Relaxed structures: Al0.25Ga0.75Sb/Al0.6875Ga0.3125Sb on Al0.25Ga0.75Sb(001)

Each layer is strained to the substrate's lattice, and an alloy is one quasirandom cell.

Bulk Al0.25Ga0.75Sb, strained in its (001) plane (4 Al, 12 Ga and 16 Sb atoms), relaxed in r2SCAN+rVV10:
32
Lattice="8.6592 0 0 0 8.6592 0 0 0 12.2505" pbc="T T T"
Ga 4.338 4.332 0.762
Ga 8.652 4.333 0.76
Ga 4.339 8.657 0.763
Al 8.653 8.658 0.762
Sb 2.174 0 2.288
Sb 2.165 4.33 2.28
Sb 6.494 4.332 2.301
Sb 6.486 8.657 2.31
Al 2.168 2.167 3.828
Ga 6.491 2.167 3.835
Al 2.168 6.493 3.828
Ga 6.491 6.492 3.835
Sb 4.338 2.167 5.372
Sb 8.651 2.165 5.368
Sb 4.34 6.492 5.368
Sb 8.648 6.494 5.364
Ga 4.338 4.333 6.894
Ga 8.651 4.333 6.894
Ga 4.338 8.656 6.895
Ga 8.651 8.656 6.895
Sb 6.494 0 8.43
Sb 2.168 4.338 8.41
Sb 6.492 4.33 8.426
Sb 2.165 8.65 8.414
Al 2.166 2.168 9.95
Ga 2.168 6.491 9.947
Ga 6.491 2.168 9.952
Ga 6.492 6.491 9.95
Sb 4.34 2.165 11.49
Sb 8.648 2.174 11.481
Sb 4.332 6.494 11.481
Sb 8.657 6.486 11.473

A superlattice of the two layers (25 Al, 23 Ga and 48 Sb atoms), relaxed in r2SCAN:
96
Lattice="8.6592 0 0 0 8.6592 0 0 0 36.9023" pbc="T T T"
Ga 4.335 0 0.76
Al 8.656 0 0.76
Ga 4.334 4.329 0.758
Ga 8.655 4.329 0.753
Sb 2.173 0 2.289
Sb 6.487 0.001 2.305
Sb 2.165 4.329 2.28
Sb 6.495 4.329 2.295
Al 2.167 2.166 3.827
Ga 6.491 2.167 3.833
Al 2.167 6.493 3.825
Ga 6.491 6.492 3.829
Sb 4.337 2.167 5.369
Sb 8.652 2.165 5.366
Sb 4.339 6.492 5.364
Sb 8.649 6.494 5.36
Ga 4.338 4.333 6.893
Ga 8.652 4.333 6.892
Ga 4.338 8.656 6.894
Ga 8.651 8.656 6.893
Sb 6.495 0 8.429
Sb 2.168 4.337 8.409
Sb 6.493 4.329 8.424
Sb 2.165 8.651 8.414
Al 2.165 2.168 9.949
Ga 2.167 6.49 9.946
Ga 6.493 6.49 9.949
Ga 6.491 2.168 9.951
Sb 4.339 2.165 11.488
Sb 8.648 2.173 11.48
Sb 4.332 6.494 11.48
Sb 8.657 6.486 11.472
Ga 4.336 4.332 13.011
Ga 8.653 4.333 13.012
Ga 4.337 8.657 13.012
Al 8.653 8.658 13.009
Sb 2.172 0 14.533
Sb 2.167 4.33 14.531
Sb 6.492 4.332 14.55
Sb 6.487 8.656 14.554
Al 2.168 2.163 16.071
Ga 6.487 2.164 16.078
Al 2.168 6.496 16.072
Ga 6.487 6.495 16.081
Sb 4.335 2.16 17.619
Sb 8.652 2.164 17.608
Sb 4.334 6.499 17.621
Sb 8.652 6.495 17.609
Ga 4.334 0 19.155
Al 8.654 0 19.154
Al 4.335 4.329 19.161
Al 8.654 4.329 19.152
Sb 2.173 0.001 20.694
Sb 6.486 0.001 20.702
Sb 2.164 4.329 20.698
Sb 6.496 4.329 20.706
Al 2.17 2.166 22.246
Al 6.49 2.166 22.25
Al 2.17 6.493 22.244
Al 6.49 6.494 22.245
Sb 0.001 2.162 23.791
Sb 4.329 2.171 23.801
Sb 4.332 6.488 23.796
Sb 8.658 6.497 23.785
Al 0 4.333 25.334
Ga 4.332 4.333 25.338
Al -0.001 8.656 25.337
Al 4.331 8.656 25.34
Sb 6.495 0 26.884
Sb 2.174 4.337 26.873
Sb 6.487 4.33 26.88
Sb 2.165 8.652 26.877
Al 2.169 2.163 28.411
Ga 6.488 2.165 28.413
Ga 2.17 6.495 28.411
Ga 6.489 6.496 28.412
Sb 8.652 2.168 29.944
Sb 0 6.492 29.936
Sb 4.33 6.501 29.947
Sb 4.336 2.159 29.954
Al 4.333 4.331 31.49
Al 8.657 4.331 31.487
Ga 4.332 8.657 31.484
Al 8.656 8.658 31.483
Sb 2.172 0 33.027
Sb 2.166 4.33 33.033
Sb 6.494 4.333 33.035
Sb 6.487 8.657 33.029
Al 2.169 2.165 34.58
Al 6.49 2.165 34.577
Al 2.169 6.494 34.58
Al 6.49 6.494 34.58
Sb 4.332 2.165 36.131
Sb 8.657 2.168 36.119
Sb 4.332 6.494 36.132
Sb 8.657 6.491 36.121
